Relaxed structures: I41md TaAs(103) on Fm-3m HgF2(111)

3 cells of TaAs(103) on 6 of HgF2(111), with [31-1] along [10-1]; the film is strained by +1.5% and −2.1% in the plane and +0.3% along its normal. The learned potential PET-MAD placed the film on the substrate, for up to three pairs of terminations. DFT then relaxed up to 6 Å on each side of the interface, with the rest of the substrate held and the rest of the film rigid, and the same atoms of each slab alone.

The interface (30 As, 84 F, 42 Hg and 30 Ta atoms), relaxed in r2SCAN+rVV10:
186
Lattice="-7.8347 0 0 1.9587 -10.1776 0 0 0 48" pbc="T T F"
F -5.878 -7.908 6.92
F -1.961 -7.908 6.92
F -3.919 -4.516 6.92
F -0.002 -4.516 6.92
F -5.878 -1.123 6.92
F -1.961 -1.123 6.92
Hg -1.961 -10.171 7.678
Hg 1.956 -10.171 7.678
Hg -3.92 -6.779 7.678
Hg -0.002 -6.779 7.678
Hg -5.878 -3.386 7.678
Hg -1.961 -3.386 7.678
F -3.92 -9.042 8.479
F -0.003 -9.042 8.479
F -5.879 -5.649 8.479
F -1.961 -5.649 8.479
F -3.92 -2.257 8.479
F -0.003 -2.257 8.479
F -3.921 -6.785 10.118
F -0.003 -6.785 10.118
F -5.88 -3.392 10.118
F -1.962 -3.392 10.118
F -3.921 0 10.118
F -0.004 0 10.118
Hg -3.918 -9.048 10.888
Hg 0 -9.048 10.888
Hg -5.876 -5.655 10.888
Hg -1.959 -5.655 10.888
Hg -3.918 -2.263 10.888
Hg 0 -2.263 10.888
F -5.876 -7.916 11.691
F -1.959 -7.916 11.691
F -3.917 -4.523 11.691
F 0 -4.523 11.691
F -5.876 -1.131 11.691
F -1.959 -1.131 11.691
F -3.917 -9.047 13.291
F 0 -9.047 13.291
F -5.876 -5.654 13.291
F -1.959 -5.654 13.291
F -3.917 -2.262 13.291
F 0 -2.262 13.291
Hg -5.876 -7.916 14.09
Hg -1.959 -7.916 14.09
Hg -3.917 -4.523 14.09
Hg 0 -4.523 14.09
Hg -5.876 -1.131 14.09
Hg -1.959 -1.131 14.09
F -3.917 -6.785 14.89
F 0 -6.785 14.89
F -5.876 -3.393 14.89
F -1.959 -3.393 14.89
F -3.917 0 14.89
F 0 0 14.89
F -5.876 -7.916 16.489
F -1.959 -7.916 16.489
F -3.917 -4.523 16.489
F 0 -4.523 16.489
F -5.876 -1.131 16.489
F -1.959 -1.131 16.489
Hg -3.917 -6.785 17.289
Hg 0 -6.785 17.289
Hg -5.876 -3.393 17.289
Hg -1.959 -3.393 17.289
Hg -3.917 0 17.289
Hg 0 0 17.289
F -3.917 -9.047 18.088
F 0 -9.047 18.088
F -5.876 -5.654 18.088
F -1.959 -5.654 18.088
F -3.917 -2.262 18.088
F 0 -2.262 18.088
F -3.917 -6.785 19.688
F 0 -6.785 19.688
F -5.876 -3.393 19.688
F -1.959 -3.393 19.688
F -3.917 0 19.688
F 0 0 19.688
Hg -3.917 -9.047 20.487
Hg 0 -9.047 20.487
Hg -5.876 -5.654 20.487
Hg -1.959 -5.654 20.487
Hg -3.917 -2.262 20.487
Hg 0 -2.262 20.487
F -5.876 -7.916 21.287
F -1.959 -7.916 21.287
F -3.917 -4.523 21.287
F 0 -4.523 21.287
F -5.876 -1.131 21.287
F -1.959 -1.131 21.287
F 0.12 -9.08 22.935
F -2.038 -5.658 22.945
F -5.884 -5.572 22.904
F 0.088 -2.286 22.879
F -3.93 -9.024 22.972
F -3.993 -2.32 22.998
Hg -5.87 -7.912 23.643
Hg -1.98 -7.883 23.616
Hg -0.041 -4.53 23.645
Hg -3.962 -4.508 23.695
Hg -5.831 -1.164 23.712
Hg -1.816 -1.129 23.651
F -1.799 -10.169 24.353
F -0.018 -6.731 24.432
F -1.872 -3.288 24.474
F -4.17 -6.704 24.71
F -7.648 -0.28 24.789
F -6.16 -3.47 24.903
F -6.13 -8.192 25.979
F -2.149 -7.78 25.951
F -3.841 -4.399 26.036
F -5.383 -1.164 26.187
F -0.351 -4.763 26.408
F -1.689 -1.19 26.451
Hg -1.712 -10.043 26.63
Hg -0.13 -6.935 26.765
Hg -2.013 -3.313 26.831
Hg -4.399 -6.812 26.925
Hg -5.919 -3.523 27.054
Hg -7.464 -0.052 27.095
F -0.112 -8.971 27.681
F -2.638 -8.375 28.335
F -3.115 -5.009 28.333
F -3.829 -1.754 28.292
F -0.139 -2.355 28.645
F 0.659 -5.725 28.681
As -4.96 -7.055 29.491
As -5.615 -3.607 29.545
As -6.383 -0.18 29.465
Ta -3.557 -4.97 30.248
Ta -4.232 -1.512 30.208
Ta -2.9 -8.374 30.263
As -0.453 -7.745 30.3
As -1.165 -4.286 30.335
As -1.818 -0.759 30.276
Ta 0.288 -2.224 30.741
Ta 0.98 -5.636 30.761
Ta 1.699 -8.98 30.921
As -2.299 -9.955 32.212
As -2.942 -6.558 32.194
As -3.591 -3.138 32.16
As -6.143 -7.19 32.801
As -6.793 -3.833 32.756
Ta -2.122 -1.067 32.837
As -7.439 -0.478 32.793
Ta -0.82 -7.86 32.858
Ta -1.476 -4.467 32.866
Ta -4.03 -8.542 33.496
Ta -4.663 -5.129 33.487
Ta -5.323 -1.767 33.495
As -0.069 -9.463 34.749
As -0.722 -6.07 34.749
As -1.375 -2.678 34.749
As -3.268 -10.143 35.409
Ta 1.394 -7.383 35.409
As -3.92 -6.75 35.409
Ta 0.741 -3.99 35.409
As -4.573 -3.358 35.409
Ta 0.088 -0.598 35.409
Ta -1.8 -8.062 36.069
Ta -2.453 -4.669 36.069
Ta -3.106 -1.277 36.069
As -5.732 -8.987 37.353
As -6.385 -5.595 37.353
As -7.038 -2.202 37.353
As -1.002 -9.654 37.932
As -1.654 -6.262 37.932
As -2.307 -2.869 37.932
Ta -4.224 -6.9 38.02
Ta -4.877 -3.507 38.02
Ta -5.529 -0.115 38.02
Ta 0.478 -7.558 38.885
Ta -0.174 -4.166 38.885
Ta -0.827 -0.773 38.885
As -3.323 -8.471 39.968
As -3.976 -5.079 39.968
As -4.629 -1.686 39.968
Ta -1.247 -9.809 40.375
Ta -1.899 -6.416 40.375
Ta -2.552 -3.024 40.375
Ta -5.303 -7.115 40.688
Ta -5.956 -3.722 40.688
Ta -6.609 -0.33 40.688
As 1.041 -9.167 41.084
As 0.388 -5.774 41.084
As -0.264 -2.382 41.084

The strained slab of I41md TaAs(103) alone (30 As and 30 Ta atoms), relaxed in r2SCAN+rVV10:
60
Lattice="-7.8347 0 0 1.9587 -10.1776 0 0 0 25.6" pbc="T T F"
As -4.993 -6.982 6.986
As -5.646 -3.59 6.986
As -6.298 -0.197 6.986
As -0.511 -7.7 7.633
As -1.164 -4.308 7.633
As -1.817 -0.915 7.633
Ta -3.033 -8.34 7.909
Ta -3.686 -4.948 7.909
Ta -4.338 -1.555 7.909
Ta 1.656 -9.006 8.355
Ta 1.003 -5.613 8.355
Ta 0.35 -2.221 8.355
As -2.191 -9.92 9.709
As -2.844 -6.528 9.709
As -3.497 -3.135 9.709
Ta -0.725 -7.84 10.279
As -6.071 -7.215 10.268
Ta -1.378 -4.447 10.279
As -6.724 -3.822 10.268
Ta -2.031 -1.054 10.279
As -7.377 -0.43 10.268
Ta -3.95 -8.524 10.957
Ta -4.603 -5.131 10.957
Ta -5.256 -1.739 10.957
As -0.005 -9.448 12.212
As -0.658 -6.056 12.212
As -1.311 -2.663 12.212
As -3.203 -10.129 12.872
Ta -6.377 -7.368 12.872
As -3.856 -6.736 12.872
Ta -7.029 -3.976 12.872
As -4.509 -3.343 12.872
Ta -7.682 -0.583 12.872
Ta -1.736 -8.047 13.533
Ta -2.389 -4.655 13.533
Ta -3.042 -1.262 13.533
As -5.668 -8.973 14.816
As -6.321 -5.58 14.816
As -6.973 -2.188 14.816
As -0.937 -9.64 15.395
As -1.59 -6.247 15.395
As -2.243 -2.855 15.395
Ta -4.159 -6.885 15.483
Ta -4.812 -3.493 15.483
Ta -5.465 -0.1 15.483
Ta 0.543 -7.544 16.348
Ta -0.11 -4.151 16.348
Ta -0.763 -0.759 16.348
As -3.259 -8.457 17.431
As -3.912 -5.064 17.431
As -4.565 -1.671 17.431
Ta -1.182 -9.794 17.838
Ta -1.835 -6.402 17.838
Ta -2.488 -3.009 17.838
Ta -5.239 -7.1 18.151
Ta -5.892 -3.708 18.151
Ta -6.545 -0.315 18.151
As 1.105 -9.152 18.547
As 0.453 -5.76 18.547
As -0.2 -2.367 18.547
